Relaxed crystal structures

Fe12BP5 (P-62m), relaxed in r2SCAN:
{"group": "P-62m", "cell": {"a": 5.892, "c": 6.385}, "sites": [["Fe", "6i", 0.2537, 0, 0.2308], ["Fe", "3f", 0.6047, 0, 0], ["Fe", "3g", 0.5933, 0, 0.5], ["P", "4h", "1/3", "2/3", 0.2524], ["B", "1a", 0, 0, 0], ["P", "1b", 0, 0, 0.5]]}

Fe6BP2 (P-62m), relaxed in revTPSS:
{"group": "P-62m", "cell": {"a": 5.902, "c": 3.015}, "sites": [["Fe", "3f", 0.2499, 0, 0], ["Fe", "3g", 0.6104, 0, 0.5], ["P", "2c", "1/3", "2/3", 0], ["B", "1b", 0, 0, 0.5]]}

Fe24BP11 (P-62m), relaxed in r2SCAN:
{"group": "P-62m", "cell": {"a": 11.602, "c": 3.346}, "sites": [["Fe", "3f", 0.1194, 0, 0], ["Fe", "3f", 0.6313, 0, 0], ["Fe", "6j", 0.1287, 0.5007, 0], ["Fe", "3g", 0.2933, 0, 0.5], ["Fe", "3g", 0.8056, 0, 0.5], ["Fe", "6k", 0.2944, 0.5005, 0.5], ["P", "2c", "1/3", "2/3", 0], ["P", "6j", 0.1663, 0.3343, 0], ["P", "3g", 0.501, 0, 0.5], ["B", "1b", 0, 0, 0.5]]}
